Relaxed surfaces of Ru2MnAl (Fm-3m)

Miller indices refer to the conventional cell with roughly a = 6.0 Å. A slab's termination, or an adsorbate's site, needn't be the most stable one. Unless it was free, the lattice is the bulk crystal's, which may come from another functional.

A (110) slab (10 Al, 10 Mn and 20 Ru atoms), relaxed in r2SCAN:
40
Lattice="7.2727 0 0 -2.4347 6.8696 0 0 0 22.8358" pbc="T T F"
Mn 3.636 0 7.179
Al 1.21 1.717 7.18
Mn -1.217 3.435 7.179
Al 3.629 5.152 7.18
Ru 6.075 0.844 7.279
Ru 3.617 2.591 7.279
Ru 1.221 4.278 7.279
Ru -1.237 6.026 7.279
Mn 0 0 9.297
Ru 2.414 0.855 9.315
Al 4.846 1.717 9.324
Ru 0.005 2.579 9.315
Mn 2.419 3.435 9.297
Ru 4.833 4.29 9.315
Al -0.008 5.152 9.324
Ru 2.425 6.014 9.315
Mn 3.636 0 11.418
Ru 6.057 0.859 11.418
Al 1.21 1.717 11.418
Ru 3.635 2.575 11.418
Mn -1.217 3.435 11.418
Ru 1.203 4.294 11.418
Al 3.629 5.152 11.418
Ru -1.219 6.01 11.418
Mn 0 0 13.539
Ru 2.414 0.855 13.521
Al 4.846 1.717 13.512
Ru 0.005 2.579 13.521
Mn 2.419 3.435 13.539
Ru 4.833 4.29 13.521
Al -0.008 5.152 13.512
Ru 2.425 6.014 13.521
Ru 6.075 0.844 15.557
Ru 3.617 2.591 15.557
Ru 1.221 4.278 15.557
Ru -1.237 6.026 15.557
Mn 3.636 0 15.656
Al 1.21 1.717 15.656
Mn -1.217 3.435 15.656
Al 3.629 5.152 15.656

A (100) slab (8 Al, 8 Mn and 16 Ru atoms), relaxed in r2SCAN with the first 16 atoms held:
32
Lattice="4.2079 0 0 0 8.4023 0 0 0 24.8263" pbc="T T F"
Mn 0 0 10.183
Al 2.104 2.101 10.183
Mn 0 4.201 10.183
Al 2.104 6.302 10.183
Ru 2.104 0.002 11.67
Ru 0 2.105 11.669
Ru 2.104 4.204 11.67
Ru 0 6.306 11.669
Al 0 0.007 13.156
Mn 2.104 2.107 13.156
Al 0 4.208 13.156
Mn 2.104 6.308 13.156
Ru 2.104 0.011 14.642
Ru 0 2.11 14.643
Ru 2.104 4.212 14.642
Ru 0 6.311 14.643
Mn 2.104 2.095 7.192
Mn 2.104 6.296 7.192
Al 0 4.192 7.36
Al 0 8.393 7.36
Ru 2.104 0.003 8.682
Ru 0 2.092 8.675
Ru 2.104 4.204 8.682
Ru 0 6.293 8.675
Mn 0 0.015 16.145
Al 2.104 2.114 16.111
Mn 0 4.217 16.145
Al 2.104 6.315 16.111
Ru 2.104 0.013 17.474
Ru 0 2.113 17.476
Ru 2.104 4.215 17.474
Ru 0 6.314 17.476

A (331) slab (16 Al, 16 Mn and 32 Ru atoms), relaxed in r2SCAN:
64
Lattice="8.4158 0 0 2.104 9.1585 0 0 0 25.3302" pbc="T T F"
Al 8.417 1.873 7.391
Ru 2.136 0.457 7.691
Ru 6.285 0.459 7.681
Mn 6.315 8.084 7.906
Mn 2.102 8.167 7.884
Ru 4.201 6.734 8.319
Ru 8.426 6.731 8.338
Al 2.108 5.274 8.535
Al 6.308 5.276 8.514
Ru 8.413 3.927 8.9
Ru 4.21 3.906 8.974
Mn 2.075 2.431 9.209
Mn 6.338 2.426 9.202
Ru 4.202 1.007 9.465
Ru 8.418 0.925 9.666
Al 4.227 8.671 9.984
Al 8.394 8.687 9.979
Ru 2.101 7.219 10.279
Ru 6.313 7.205 10.307
Mn 4.201 5.778 10.615
Mn 8.422 5.784 10.631
Ru 6.305 4.35 10.946
Ru 2.11 4.341 10.966
Al 4.207 2.871 11.291
Al 8.415 2.907 11.278
Ru 2.095 1.462 11.643
Ru 6.32 1.463 11.647
Mn 4.208 0.02 11.93
Mn 2.103 9.14 12.007
Ru 4.213 7.712 12.335
Ru 8.41 7.706 12.324
Al 2.108 6.272 12.655
Al 6.308 6.257 12.675
Ru 4.202 4.817 12.996
Ru 8.422 4.824 13.007
Mn 6.312 3.389 13.324
Mn 2.103 3.351 13.4
Ru 4.217 1.909 13.687
Ru 8.407 1.908 13.683
Al 2.105 0.5 14.038
Al 6.312 0.464 14.052
Ru 2.111 8.179 14.384
Ru 6.306 8.189 14.364
Mn 8.41 6.746 14.699
Mn 4.215 6.752 14.715
Ru 2.102 5.325 15.023
Ru 6.315 5.31 15.052
Al 4.189 3.858 15.346
Al 8.437 3.842 15.352
Ru 6.309 2.446 15.664
Ru 2.11 2.365 15.865
Mn 4.237 0.94 16.121
Mn 8.39 0.945 16.129
Ru 4.205 8.624 16.356
Ru 8.419 8.602 16.43
Al 2.108 7.253 16.816
Al 6.307 7.255 16.795
Ru 4.215 5.795 17.011
Ru 8.406 5.798 16.992
Mn 2.101 4.445 17.424
Mn 6.314 4.363 17.446
Ru 4.176 2.915 17.64
Ru 8.443 2.911 17.649
Al 6.311 1.498 17.939

A (111) slab (8 Al, 8 Mn and 16 Ru atoms, net moment 2.9 μB), relaxed in r2SCAN with the first 14 atoms held:
32
Lattice="4.2079 0 0 0 7.2883 0 0 0 28.1298" pbc="T T F"
Al 0 2.429 11.493
Al 2.104 6.074 11.493
Ru 0 0 12.349
Ru 2.104 3.644 12.349
Mn 2.104 1.215 13.207
Mn 0 4.859 13.207
Ru 0 2.429 14.065
Ru 2.104 6.074 14.065
Al 0 0 14.921
Al 2.104 3.644 14.921
Ru 2.104 1.215 15.776
Ru 0 4.859 15.776
Mn 0 2.429 16.634
Mn 2.104 6.074 16.634
Ru 2.104 3.629 7.531
Al 0 5.107 7.996
Al 2.104 1.086 8.117
Ru 0 2.547 8.801
Ru 2.104 6.016 8.944
Mn 0 0.06 9.653
Mn 2.104 3.616 9.881
Ru 0 4.872 10.633
Ru 2.104 1.208 10.659
Ru 0 0.024 17.479
Ru 2.104 3.621 17.468
Al 0 4.888 18.212
Al 2.104 1.16 18.422
Ru 0 2.506 19.141
Ru 2.104 5.937 19.347
Mn 0 0.145 20.054
Mn 2.104 3.42 20.175
Ru 0 4.918 20.628
